Relaxed structures: P63/mmc Mg(0001) on C2/m Lu2Si2O7(110)

9 cells of Mg(0001) on 3 of Lu2Si2O7(110), with [1-100] along [1-10]; the film is strained by +3.6% and −3.5% in the plane and −0.1% along its normal. The learned potential PET-MAD placed the film on the substrate, for up to three pairs of terminations. DFT then relaxed up to 6 Å on each side of the interface, with the rest of the substrate held and the rest of the film rigid, and the same atoms of each slab alone.

The interface (Lu24Mg45O84Si24), relaxed in r2SCAN+rVV10:
177
Lattice="-0.7044 5.4596 0 -14.0981 0 0 0 0 46.08" pbc="T T F"
O -9.791 2.679 6.688
O -5.091 2.679 6.688
O -0.392 2.679 6.688
O -11.341 0.365 6.943
O -6.642 0.365 6.943
O -1.942 0.365 6.943
Lu -12.996 3.997 7.345
Lu -8.296 3.997 7.345
Lu -3.597 3.997 7.345
Si -10.634 1.651 7.602
Si -5.934 1.651 7.602
Si -1.235 1.651 7.602
O -11.751 2.632 8.363
O -7.052 2.632 8.363
O -2.353 2.632 8.363
O -9.676 1.124 8.852
O -4.977 1.124 8.852
O -0.277 1.124 8.852
O -13.685 4.348 9.294
O -8.986 4.348 9.294
O -4.287 4.348 9.294
Si -13.858 0.084 9.986
Si -9.158 0.084 9.986
Si -4.459 0.084 9.986
Lu -12.24 2.991 10.454
Lu -7.541 2.991 10.454
Lu -2.841 2.991 10.454
O -11.105 4.867 10.779
O -6.406 4.867 10.779
O -1.707 4.867 10.779
O -12.95 0.999 10.982
O -8.251 0.999 10.982
O -3.551 0.999 10.982
O -10.817 2.264 12.064
O -6.118 2.264 12.064
O -1.418 2.264 12.064
O -13.382 3.923 12.083
O -8.682 3.923 12.083
O -3.983 3.923 12.083
Lu -11.512 0.255 12.5
Lu -6.812 0.255 12.5
Lu -2.113 0.255 12.5
Si -9.89 3.274 12.949
Si -5.191 3.274 12.949
Si -0.491 3.274 12.949
O -10.817 4.406 13.67
O -6.118 4.406 13.67
O -1.418 4.406 13.67
O -13.861 2.402 14.11
O -9.162 2.402 14.11
O -4.463 2.402 14.11
O -12.206 0.399 14.55
O -7.507 0.399 14.55
O -2.808 0.399 14.55
Si -13.134 1.531 15.272
Si -8.434 1.531 15.272
Si -3.735 1.531 15.272
Lu -11.512 4.549 15.721
Lu -6.812 4.549 15.721
Lu -2.113 4.549 15.721
O -9.642 0.881 16.138
O -4.942 0.881 16.138
O -0.243 0.881 16.138
O -12.206 2.541 16.157
O -7.507 2.541 16.157
O -2.808 2.541 16.157
O -10.113 3.792 17.305
O -5.413 3.792 17.305
O -0.714 3.792 17.305
O -12.677 5.452 17.324
O -7.978 5.452 17.324
O -3.279 5.452 17.324
Lu -10.807 1.784 17.741
Lu -6.108 1.784 17.741
Lu -1.409 1.784 17.741
Si -13.885 4.802 18.19
Si -9.185 4.802 18.19
Si -4.486 4.802 18.19
O -14.108 0.475 18.912
O -9.408 0.475 18.912
O -4.709 0.475 18.912
O -13.157 3.931 19.352
O -8.458 3.931 19.352
O -3.758 3.931 19.352
O -11.502 1.927 19.792
O -6.803 1.927 19.792
O -2.103 1.927 19.792
Si -12.429 3.06 20.514
Si -7.73 3.06 20.514
Si -3.031 3.06 20.514
Lu -10.103 0.618 20.962
Lu -5.404 0.618 20.962
Lu -0.704 0.618 20.962
O -13.637 2.41 21.379
O -8.938 2.41 21.379
O -4.238 2.41 21.379
O -11.502 4.07 21.398
O -6.803 4.07 21.398
O -2.103 4.07 21.398
O -14.116 5.322 22.371
O -4.694 5.328 22.435
O -9.379 5.344 22.534
O -6.532 1.531 22.583
O -11.227 1.451 22.672
O -1.804 1.485 22.68
Lu -10.085 3.327 22.96
Lu -5.356 3.325 22.962
Lu -0.632 3.327 23.013
Si -12.491 0.732 23.393
Si -3.061 0.774 23.421
Si -7.75 0.883 23.438
O -8.631 2.062 24.145
O -13.358 1.845 24.22
O -3.961 1.919 24.162
O -12.73 4.909 24.316
O -3.23 5.084 24.465
O -7.03 0.004 24.605
O -6.043 3.487 25.045
O -10.496 3.769 25.02
O -1.164 3.628 25.151
Si -11.717 4.699 25.595
Si -2.349 4.599 25.765
Si -6.94 4.66 25.773
O -10.56 0.683 26.086
Lu -4.709 2.216 26.122
Lu -9.362 2.366 26.14
Lu -13.983 2.278 26.222
O -1.083 0.469 26.515
O -5.227 0.201 26.553
O -3.285 3.66 26.707
O -12.469 3.756 26.685
O -8.03 3.993 26.758
Mg -4.757 0.004 28.611
Mg -1.561 0.597 28.599
Mg -11.711 3.899 28.633
Mg -8.641 4.657 28.628
Mg -3.455 3.108 28.83
Mg -6.616 2.353 29.084
Mg -12.712 0.981 29.295
Mg -9.698 1.634 29.271
Mg -0.511 3.462 29.343
Mg -3.496 1.133 31.432
Mg -6.566 0.45 31.48
Mg -5.326 3.57 31.584
Mg -2.328 4.169 31.608
Mg -10.313 5.26 31.593
Mg -0.461 1.65 31.722
Mg -11.47 2.313 31.689
Mg -8.369 2.935 31.65
Mg -13.32 4.702 31.726
Mg -1.708 0.45 34.193
Mg -12.751 1.056 34.193
Mg -9.697 1.663 34.193
Mg -6.642 2.27 34.193
Mg -3.588 2.876 34.193
Mg -0.533 3.483 34.193
Mg -11.576 4.09 34.193
Mg -8.522 4.696 34.193
Mg -5.467 5.303 34.193
Mg -6.518 0.473 36.785
Mg -3.464 1.079 36.785
Mg -0.409 1.686 36.785
Mg -11.453 2.293 36.785
Mg -8.398 2.899 36.785
Mg -5.343 3.506 36.785
Mg -2.289 4.112 36.785
Mg -13.332 4.719 36.785
Mg -10.277 5.326 36.785
Mg -1.702 0.445 39.396
Mg -12.745 1.052 39.396
Mg -9.691 1.658 39.396
Mg -6.636 2.265 39.396
Mg -3.581 2.872 39.396
Mg -0.527 3.478 39.396
Mg -11.57 4.085 39.396
Mg -8.515 4.691 39.396
Mg -5.461 5.298 39.396

The strained slab of P63/mmc Mg(0001) alone (Mg45), relaxed in r2SCAN+rVV10:
45
Lattice="-0.7044 5.4596 0 -14.0981 0 0 0 0 24" pbc="T T F"
Mg -1.68 0.447 6.801
Mg -12.723 1.05 6.798
Mg -9.67 1.658 6.804
Mg -6.614 2.267 6.804
Mg -3.563 2.873 6.798
Mg -0.504 3.476 6.803
Mg -11.548 4.085 6.802
Mg -8.496 4.692 6.803
Mg -5.438 5.298 6.805
Mg -6.555 0.495 9.413
Mg -3.502 1.103 9.409
Mg -0.444 1.707 9.413
Mg -11.487 2.317 9.414
Mg -8.433 2.92 9.412
Mg -5.379 3.529 9.415
Mg -2.322 4.133 9.411
Mg -13.367 4.742 9.411
Mg -10.312 5.35 9.413
Mg -1.712 0.458 11.999
Mg -12.755 1.065 11.999
Mg -9.701 1.671 11.999
Mg -6.646 2.278 11.999
Mg -3.591 2.885 11.999
Mg -0.537 3.491 11.999
Mg -11.58 4.098 11.999
Mg -8.525 4.704 11.999
Mg -5.471 5.311 11.999
Mg -6.522 0.481 14.591
Mg -3.468 1.088 14.591
Mg -0.413 1.694 14.591
Mg -11.456 2.301 14.591
Mg -8.402 2.907 14.591
Mg -5.347 3.514 14.591
Mg -2.292 4.121 14.591
Mg -13.336 4.727 14.591
Mg -10.281 5.334 14.591
Mg -1.706 0.453 17.202
Mg -12.749 1.06 17.202
Mg -9.694 1.666 17.202
Mg -6.64 2.273 17.202
Mg -3.585 2.88 17.202
Mg -0.53 3.486 17.202
Mg -11.574 4.093 17.202
Mg -8.519 4.699 17.202
Mg -5.465 5.306 17.202
